Relaxed crystal structures

Ca2ZnO3 (Cmcm), relaxed in r2SCAN:
{"group": "Cmcm", "cell": {"a": 11.269, "b": 6.546, "c": 4.731}, "sites": [["Ca", "8g", 0.1602, 0.1756, 0.25], ["Zn", "4c", 0, 0.3393, 0.75], ["O", "4c", 0, 0.3653, 0.25], ["O", "8g", 0.1531, 0.1772, 0.75]]}
